Relaxed crystal structures

NiGa31Sb24As8 (Cm), relaxed in r2SCAN+rVV10:
{"group": "Cm", "cell": {"a": 16.953, "b": 16.885, "c": 14.619, "beta": 125.29}, "sites": [["Ni", "2a", 0, 0, 0], ["Ga", "2a", 0.0073, 0, 0.5106], ["Ga", "2a", 0.2704, 0, 0.0096], ["Ga", "2a", 0.2699, 0, 0.5098], ["Ga", "2a", 0.5072, 0, 0.0103], ["Ga", "2a", 0.5068, 0, 0.5103], ["Ga", "2a", 0.7685, 0, 0.0085], ["Ga", "2a", 0.7708, 0, 0.5116], ["Ga", "4b", 0.0178, 0.368, 0.7691], ["Ga", "4b", 0.0193, 0.1301, 0.2655], ["Ga", "4b", 0.0187, 0.3683, 0.2699], ["Ga", "4b", 0.0197, 0.1292, 0.7736], ["Ga", "4b", 0.0195, 0.2492, 0.5093], ["Ga", "4b", 0.0207, 0.2462, 0.0119], ["Ga", "4b", 0.2576, 0.2499, 0.011], ["Ga", "4b", 0.2576, 0.2506, 0.5109], ["Ga", "4b", 0.2654, 0.1182, 0.267], ["Ga", "4b", 0.2682, 0.1191, 0.7696], ["Ga", "4b", 0.2684, 0.3813, 0.2691], ["Ga", "4b", 0.2679, 0.3834, 0.7711], ["Sb", "2a", 0.0784, 0, 0.3896], ["Sb", "2a", 0.0809, 0, 0.9015], ["Sb", "2a", 0.5775, 0, 0.8892], ["Sb", "2a", 0.5791, 0, 0.3906], ["Sb", "4b", 0.0759, 0.1146, 0.1317], ["Sb", "4b", 0.0783, 0.1246, 0.6413], ["Sb", "4b", 0.0781, 0.3745, 0.6392], ["Sb", "4b", 0.0787, 0.3737, 0.1398], ["Sb", "4b", 0.3283, 0.1252, 0.6399], ["Sb", "4b", 0.3277, 0.2497, 0.3892], ["Sb", "4b", 0.3292, 0.1247, 0.1407], ["Sb", "4b", 0.3288, 0.2508, 0.8903], ["Sb", "4b", 0.3291, 0.3755, 0.1398], ["Sb", "4b", 0.3294, 0.3754, 0.6422], ["As", "2a", 0.3283, 0, 0.3893], ["As", "2a", 0.3289, 0, 0.8897], ["As", "2a", 0.8284, 0, 0.39], ["As", "2a", 0.8323, 0, 0.8948], ["As", "4b", 0.0788, 0.2488, 0.3889], ["As", "4b", 0.0788, 0.2496, 0.8908]]}

FeGa31Sb24As8 (Cm), relaxed in r2SCAN+rVV10:
{"group": "Cm", "cell": {"a": 16.95, "b": 16.927, "c": 14.657, "beta": 125.27}, "sites": [["Fe", "2a", 0, 0, 0], ["Ga", "2a", 0.0038, 0, 0.5045], ["Ga", "2a", 0.2674, 0, 0.0044], ["Ga", "2a", 0.2667, 0, 0.5046], ["Ga", "2a", 0.5034, 0, 0.5044], ["Ga", "2a", 0.5039, 0, 0.0044], ["Ga", "2a", 0.7663, 0, 0.0038], ["Ga", "2a", 0.7669, 0, 0.5049], ["Ga", "4b", 0.0153, 0.1313, 0.2629], ["Ga", "4b", 0.0153, 0.1307, 0.7646], ["Ga", "4b", 0.0146, 0.3682, 0.7636], ["Ga", "4b", 0.0148, 0.3686, 0.2636], ["Ga", "4b", 0.0164, 0.2496, 0.5041], ["Ga", "4b", 0.0168, 0.2488, 0.0053], ["Ga", "4b", 0.2539, 0.25, 0.0047], ["Ga", "4b", 0.2541, 0.2503, 0.505], ["Ga", "4b", 0.2645, 0.1188, 0.2634], ["Ga", "4b", 0.2636, 0.3819, 0.763], ["Ga", "4b", 0.2648, 0.1189, 0.7636], ["Ga", "4b", 0.2648, 0.3815, 0.2631], ["Sb", "2a", 0.0751, 0, 0.384], ["Sb", "2a", 0.0761, 0, 0.8877], ["Sb", "2a", 0.5752, 0, 0.3844], ["Sb", "2a", 0.5747, 0, 0.8838], ["Sb", "4b", 0.0741, 0.3747, 0.6333], ["Sb", "4b", 0.0745, 0.1216, 0.1321], ["Sb", "4b", 0.075, 0.1249, 0.6343], ["Sb", "4b", 0.0751, 0.3747, 0.134], ["Sb", "4b", 0.3251, 0.1249, 0.1341], ["Sb", "4b", 0.325, 0.1251, 0.6341], ["Sb", "4b", 0.3249, 0.2503, 0.384], ["Sb", "4b", 0.325, 0.2505, 0.8841], ["Sb", "4b", 0.3254, 0.3751, 0.1339], ["Sb", "4b", 0.3254, 0.3752, 0.6348], ["As", "2a", 0.3247, 0, 0.3837], ["As", "2a", 0.3253, 0, 0.8837], ["As", "2a", 0.8249, 0, 0.384], ["As", "2a", 0.8249, 0, 0.8839], ["As", "4b", 0.0753, 0.2499, 0.384], ["As", "4b", 0.0751, 0.2497, 0.8845]]}

MnGa31Sb24As8 (Cm), relaxed in r2SCAN+rVV10:
{"group": "Cm", "cell": {"a": 16.977, "b": 16.924, "c": 14.67, "beta": 125.27}, "sites": [["Mn", "2a", 0, 0, 0], ["Ga", "2a", 0.0061, 0, 0.5063], ["Ga", "2a", 0.2695, 0, 0.0051], ["Ga", "2a", 0.2685, 0, 0.5061], ["Ga", "2a", 0.5054, 0, 0.5062], ["Ga", "2a", 0.5057, 0, 0.0059], ["Ga", "2a", 0.7664, 0, 0.0044], ["Ga", "2a", 0.769, 0, 0.5068], ["Ga", "4b", 0.0164, 0.3681, 0.7654], ["Ga", "4b", 0.0167, 0.3687, 0.2651], ["Ga", "4b", 0.018, 0.1303, 0.766], ["Ga", "4b", 0.0179, 0.132, 0.2651], ["Ga", "4b", 0.0183, 0.2495, 0.5055], ["Ga", "4b", 0.0195, 0.2486, 0.0078], ["Ga", "4b", 0.2561, 0.25, 0.0066], ["Ga", "4b", 0.2563, 0.2507, 0.5067], ["Ga", "4b", 0.264, 0.3819, 0.7637], ["Ga", "4b", 0.2669, 0.1194, 0.2658], ["Ga", "4b", 0.2671, 0.1191, 0.7656], ["Ga", "4b", 0.2668, 0.3816, 0.2645], ["Sb", "2a", 0.077, 0, 0.3856], ["Sb", "2a", 0.0801, 0, 0.888], ["Sb", "2a", 0.5758, 0, 0.8854], ["Sb", "2a", 0.5774, 0, 0.3864], ["Sb", "4b", 0.0752, 0.3742, 0.6344], ["Sb", "4b", 0.0775, 0.1251, 0.6358], ["Sb", "4b", 0.0772, 0.3751, 0.1358], ["Sb", "4b", 0.0785, 0.1232, 0.137], ["Sb", "4b", 0.3273, 0.1247, 0.1361], ["Sb", "4b", 0.3269, 0.1253, 0.6358], ["Sb", "4b", 0.3274, 0.2508, 0.3862], ["Sb", "4b", 0.3274, 0.2507, 0.8862], ["Sb", "4b", 0.3277, 0.3754, 0.1357], ["Sb", "4b", 0.3279, 0.3754, 0.6374], ["As", "2a", 0.327, 0, 0.3857], ["As", "2a", 0.328, 0, 0.8856], ["As", "2a", 0.8216, 0, 0.8825], ["As", "2a", 0.8272, 0, 0.386], ["As", "4b", 0.0773, 0.2495, 0.8864], ["As", "4b", 0.0775, 0.2505, 0.3863]]}

CrGa31Sb24As8 (Cm), relaxed in r2SCAN+rVV10:
{"group": "Cm", "cell": {"a": 17.023, "b": 16.914, "c": 14.644, "beta": 125.36}, "sites": [["Cr", "2a", 0, 0, 0], ["Ga", "2a", 0.0101, 0, 0.5152], ["Ga", "2a", 0.273, 0, 0.515], ["Ga", "2a", 0.2786, 0, 0.0163], ["Ga", "2a", 0.5103, 0, 0.0151], ["Ga", "2a", 0.51, 0, 0.5149], ["Ga", "2a", 0.768, 0, 0.0149], ["Ga", "2a", 0.7737, 0, 0.5161], ["Ga", "4b", 0.0205, 0.368, 0.7735], ["Ga", "4b", 0.0217, 0.1304, 0.2719], ["Ga", "4b", 0.0225, 0.1303, 0.7766], ["Ga", "4b", 0.0223, 0.249, 0.5137], ["Ga", "4b", 0.022, 0.3682, 0.2748], ["Ga", "4b", 0.0233, 0.248, 0.0158], ["Ga", "4b", 0.2606, 0.2499, 0.0158], ["Ga", "4b", 0.2608, 0.2506, 0.5161], ["Ga", "4b", 0.2685, 0.3818, 0.7734], ["Ga", "4b", 0.2712, 0.1186, 0.2738], ["Ga", "4b", 0.2713, 0.1191, 0.7742], ["Ga", "4b", 0.2712, 0.3813, 0.274], ["Sb", "2a", 0.0818, 0, 0.3952], ["Sb", "2a", 0.0904, 0, 0.902], ["Sb", "2a", 0.5786, 0, 0.8934], ["Sb", "2a", 0.5823, 0, 0.3955], ["Sb", "4b", 0.0797, 0.3741, 0.6429], ["Sb", "4b", 0.0823, 0.12, 0.1423], ["Sb", "4b", 0.0816, 0.1248, 0.6455], ["Sb", "4b", 0.0818, 0.3744, 0.1449], ["Sb", "4b", 0.3313, 0.1252, 0.6448], ["Sb", "4b", 0.3312, 0.2502, 0.3949], ["Sb", "4b", 0.3317, 0.2506, 0.8952], ["Sb", "4b", 0.3319, 0.3752, 0.1451], ["Sb", "4b", 0.333, 0.125, 0.1459], ["Sb", "4b", 0.3325, 0.3756, 0.6472], ["As", "2a", 0.3318, 0, 0.3949], ["As", "2a", 0.3333, 0, 0.8941], ["As", "2a", 0.8236, 0, 0.894], ["As", "2a", 0.8315, 0, 0.395], ["As", "4b", 0.0821, 0.2492, 0.3944], ["As", "4b", 0.082, 0.2498, 0.8955]]}

MoGa31Sb24As8 (Cm), relaxed in r2SCAN+rVV10:
{"group": "Cm", "cell": {"a": 17.044, "b": 16.92, "c": 14.653, "beta": 125.36}, "sites": [["Mo", "2a", 0, 0, 0], ["Ga", "2a", 0.0139, 0, 0.5182], ["Ga", "2a", 0.277, 0, 0.518], ["Ga", "2a", 0.2839, 0, 0.0201], ["Ga", "2a", 0.5138, 0, 0.018], ["Ga", "2a", 0.5141, 0, 0.5178], ["Ga", "2a", 0.7705, 0, 0.0195], ["Ga", "2a", 0.7773, 0, 0.5187], ["Ga", "4b", 0.0242, 0.368, 0.7764], ["Ga", "4b", 0.0256, 0.1303, 0.2751], ["Ga", "4b", 0.0263, 0.1305, 0.7793], ["Ga", "4b", 0.0259, 0.2487, 0.5163], ["Ga", "4b", 0.0261, 0.3681, 0.2777], ["Ga", "4b", 0.0271, 0.2481, 0.0184], ["Ga", "4b", 0.2643, 0.2499, 0.0185], ["Ga", "4b", 0.2646, 0.2505, 0.5192], ["Ga", "4b", 0.2714, 0.3805, 0.7749], ["Ga", "4b", 0.2751, 0.119, 0.7771], ["Ga", "4b", 0.275, 0.3813, 0.277], ["Ga", "4b", 0.2763, 0.1186, 0.2776], ["Sb", "2a", 0.0858, 0, 0.3984], ["Sb", "2a", 0.0955, 0, 0.9052], ["Sb", "2a", 0.5815, 0, 0.896], ["Sb", "2a", 0.5861, 0, 0.3982], ["Sb", "4b", 0.083, 0.3738, 0.6453], ["Sb", "4b", 0.0856, 0.1247, 0.6485], ["Sb", "4b", 0.0857, 0.3743, 0.1478], ["Sb", "4b", 0.0869, 0.1197, 0.1455], ["Sb", "4b", 0.3352, 0.1252, 0.6477], ["Sb", "4b", 0.3351, 0.2504, 0.398], ["Sb", "4b", 0.3356, 0.2503, 0.8984], ["Sb", "4b", 0.3358, 0.3748, 0.1484], ["Sb", "4b", 0.3364, 0.3756, 0.6498], ["Sb", "4b", 0.3371, 0.1251, 0.1489], ["As", "2a", 0.336, 0, 0.3982], ["As", "2a", 0.3372, 0, 0.8969], ["As", "2a", 0.8206, 0, 0.8932], ["As", "2a", 0.8354, 0, 0.3979], ["As", "4b", 0.086, 0.249, 0.3973], ["As", "4b", 0.0858, 0.2499, 0.8983]]}

TiGa31Sb24As8 (P1), relaxed in r2SCAN+rVV10:
{"group": "P1", "cell": {"a": 11.99, "b": 12.021, "c": 14.688, "alpha": 65.75, "beta": 65.83, "gamma": 89.89}, "sites": [["Ti", "1a", 0.6923, 0.6888, 0.3897], ["Ga", "1a", 0.0714, 0.3081, 0.1208], ["Ga", "1a", 0.9319, 0.9328, 0.3792], ["Ga", "1a", 0.3079, 0.0712, 0.1214], ["Ga", "1a", 0.6915, 0.6918, 0.8799], ["Ga", "1a", 0.0708, 0.3091, 0.6202], ["Ga", "1a", 0.929, 0.929, 0.8795], ["Ga", "1a", 0.3082, 0.0707, 0.6209], ["Ga", "1a", 0.6918, 0.1917, 0.3795], ["Ga", "1a", 0.0711, 0.8084, 0.1204], ["Ga", "1a", 0.9292, 0.4291, 0.3781], ["Ga", "1a", 0.3081, 0.5708, 0.1209], ["Ga", "1a", 0.6916, 0.1924, 0.8791], ["Ga", "1a", 0.0721, 0.808, 0.6204], ["Ga", "1a", 0.9298, 0.4282, 0.8796], ["Ga", "1a", 0.3088, 0.5712, 0.6201], ["Ga", "1a", 0.1917, 0.6917, 0.3796], ["Ga", "1a", 0.5711, 0.3085, 0.1202], ["Ga", "1a", 0.4304, 0.9292, 0.3778], ["Ga", "1a", 0.8072, 0.0714, 0.1201], ["Ga", "1a", 0.1919, 0.6915, 0.8792], ["Ga", "1a", 0.5701, 0.3065, 0.6208], ["Ga", "1a", 0.4274, 0.9286, 0.8821], ["Ga", "1a", 0.8085, 0.0718, 0.6209], ["Ga", "1a", 0.1918, 0.1914, 0.3798], ["Ga", "1a", 0.5709, 0.8083, 0.1206], ["Ga", "1a", 0.4257, 0.4256, 0.3791], ["Ga", "1a", 0.809, 0.57, 0.1188], ["Ga", "1a", 0.1919, 0.1916, 0.8795], ["Ga", "1a", 0.5695, 0.8113, 0.6243], ["Ga", "1a", 0.4289, 0.4289, 0.8794], ["Ga", "1a", 0.8092, 0.5705, 0.6231], ["Sb", "1a", -0.0001, 0.0004, -0.0001], ["Sb", "1a", 0.8749, 0.1256, 0.2493], ["Sb", "1a", 0.1248, 0.8749, 0.2501], ["Sb", "1a", 0.0012, 0.001, 0.5008], ["Sb", "1a", 0.8751, 0.1254, 0.7502], ["Sb", "1a", 0.125, 0.8748, 0.7501], ["Sb", "1a", 0.001, 0.4993, -0.0007], ["Sb", "1a", 0.8746, 0.6245, 0.248], ["Sb", "1a", 0.1255, 0.3742, 0.2502], ["Sb", "1a", -0.0004, 0.5006, 0.4993], ["Sb", "1a", 0.876, 0.6248, 0.7515], ["Sb", "1a", 0.1255, 0.375, 0.7495], ["Sb", "1a", 0.4997, 0.0006, 0.0009], ["Sb", "1a", 0.3749, 0.1254, 0.2502], ["Sb", "1a", 0.6267, 0.8734, 0.2502], ["Sb", "1a", 0.4997, 0.0005, 0.4997], ["Sb", "1a", 0.3745, 0.1235, 0.7511], ["Sb", "1a", 0.6242, 0.8767, 0.7528], ["Sb", "1a", 0.4999, 0.5002, -0.0002], ["Sb", "1a", 0.3748, 0.6248, 0.25], ["Sb", "1a", 0.6248, 0.3746, 0.2497], ["Sb", "1a", 0.4967, 0.4949, 0.499], ["Sb", "1a", 0.3757, 0.6253, 0.7495], ["Sb", "1a", 0.6246, 0.3752, 0.7492], ["As", "1a", 0.2502, 0.25, 0], ["As", "1a", 0.2481, 0.2482, 0.5008], ["As", "1a", 0.2497, 0.7493, 0.0004], ["As", "1a", 0.2509, 0.7504, 0.4993], ["As", "1a", 0.7502, 0.2509, -0.0007], ["As", "1a", 0.7503, 0.2499, 0.4998], ["As", "1a", 0.7501, 0.7501, 0.0001], ["As", "1a", 0.7529, 0.7557, 0.5068]]}

RuGa31Sb24As8 (Cm), relaxed in r2SCAN+rVV10:
{"group": "Cm", "cell": {"a": 16.996, "b": 16.899, "c": 14.633, "beta": 125.42}, "sites": [["Ru", "2a", 0, 0, 0], ["Ga", "2a", 0.0068, 0, 0.513], ["Ga", "2a", 0.2701, 0, 0.5127], ["Ga", "2a", 0.275, 0, 0.0142], ["Ga", "2a", 0.5075, 0, 0.0131], ["Ga", "2a", 0.5075, 0, 0.5129], ["Ga", "2a", 0.7667, 0, 0.014], ["Ga", "2a", 0.7709, 0, 0.5144], ["Ga", "4b", 0.0178, 0.3682, 0.7712], ["Ga", "4b", 0.0186, 0.1294, 0.2687], ["Ga", "4b", 0.0195, 0.1304, 0.7756], ["Ga", "4b", 0.0191, 0.3681, 0.2728], ["Ga", "4b", 0.0199, 0.2472, 0.0126], ["Ga", "4b", 0.0195, 0.2493, 0.5118], ["Ga", "4b", 0.2577, 0.25, 0.0137], ["Ga", "4b", 0.2576, 0.2505, 0.514], ["Ga", "4b", 0.2669, 0.1177, 0.2703], ["Ga", "4b", 0.2681, 0.1189, 0.7715], ["Ga", "4b", 0.2683, 0.3811, 0.2723], ["Ga", "4b", 0.2684, 0.3822, 0.7737], ["Sb", "2a", 0.0788, 0, 0.3933], ["Sb", "2a", 0.0851, 0, 0.9029], ["Sb", "2a", 0.5764, 0, 0.8913], ["Sb", "2a", 0.5794, 0, 0.3932], ["Sb", "4b", 0.076, 0.1158, 0.1345], ["Sb", "4b", 0.0782, 0.1246, 0.6437], ["Sb", "4b", 0.0785, 0.3746, 0.642], ["Sb", "4b", 0.0787, 0.3736, 0.1427], ["Sb", "4b", 0.3275, 0.2494, 0.3922], ["Sb", "4b", 0.3285, 0.2501, 0.8929], ["Sb", "4b", 0.3285, 0.1251, 0.6425], ["Sb", "4b", 0.3288, 0.375, 0.1432], ["Sb", "4b", 0.3297, 0.1249, 0.1435], ["Sb", "4b", 0.3296, 0.3754, 0.6449], ["As", "2a", 0.3288, 0, 0.3927], ["As", "2a", 0.3298, 0, 0.8917], ["As", "2a", 0.8282, 0, 0.3927], ["As", "2a", 0.8283, 0, 0.8981], ["As", "4b", 0.0789, 0.2485, 0.3916], ["As", "4b", 0.0791, 0.2502, 0.8932]]}

ReGa31Sb24As8 (Cm), relaxed in r2SCAN+rVV10:
{"group": "Cm", "cell": {"a": 16.938, "b": 16.944, "c": 14.649, "beta": 125.26}, "sites": [["Re", "2a", 0, 0, 0], ["Ga", "2a", 0.0003, 0, 0.5025], ["Ga", "2a", 0.2376, 0, 0.004], ["Ga", "2a", 0.2377, 0, 0.5025], ["Ga", "2a", 0.5003, 0, 0.0025], ["Ga", "2a", 0.5011, 0, 0.5027], ["Ga", "2a", 0.737, 0, 0.0026], ["Ga", "2a", 0.7378, 0, 0.503], ["Ga", "4b", 0.2484, 0.1309, 0.2615], ["Ga", "4b", 0.2484, 0.1313, 0.7615], ["Ga", "4b", 0.2488, 0.3686, 0.2618], ["Ga", "4b", 0.2504, 0.2499, 0.0025], ["Ga", "4b", 0.2505, 0.2498, 0.5027], ["Ga", "4b", 0.2495, 0.3685, 0.7628], ["Ga", "4b", 0.4874, 0.2506, 0.0022], ["Ga", "4b", 0.4878, 0.2499, 0.5022], ["Ga", "4b", 0.4983, 0.1186, 0.761], ["Ga", "4b", 0.4979, 0.3809, 0.7611], ["Ga", "4b", 0.498, 0.3819, 0.2609], ["Ga", "4b", 0.4986, 0.1185, 0.2612], ["Sb", "2a", 0.3082, 0, 0.8823], ["Sb", "2a", 0.3096, 0, 0.3828], ["Sb", "2a", 0.8088, 0, 0.3822], ["Sb", "2a", 0.814, 0, 0.8863], ["Sb", "4b", 0.0572, 0.1212, 0.1282], ["Sb", "4b", 0.0587, 0.1251, 0.6318], ["Sb", "4b", 0.0589, 0.2498, 0.3812], ["Sb", "4b", 0.0588, 0.2503, 0.8818], ["Sb", "4b", 0.0591, 0.3747, 0.1319], ["Sb", "4b", 0.0596, 0.3752, 0.6323], ["Sb", "4b", 0.3083, 0.3748, 0.6318], ["Sb", "4b", 0.3091, 0.1252, 0.1324], ["Sb", "4b", 0.3087, 0.1248, 0.6321], ["Sb", "4b", 0.3086, 0.3749, 0.1318], ["As", "2a", 0.0566, 0, 0.8835], ["As", "2a", 0.0589, 0, 0.382], ["As", "2a", 0.5583, 0, 0.8814], ["As", "2a", 0.559, 0, 0.3817], ["As", "4b", 0.3088, 0.2497, 0.382], ["As", "4b", 0.3088, 0.2496, 0.8821]]}

Ga4Sb3As (I-42m), relaxed in r2SCANh:
{"group": "I-42m", "cell": {"a": 6.001, "c": 11.991}, "sites": [["Ga", "8i", 0.2371, 0.2371, 0.3794], ["Sb", "2a", 0, 0, 0], ["Sb", "4d", 0, 0.5, 0.25], ["As", "2b", 0, 0, 0.5]]}
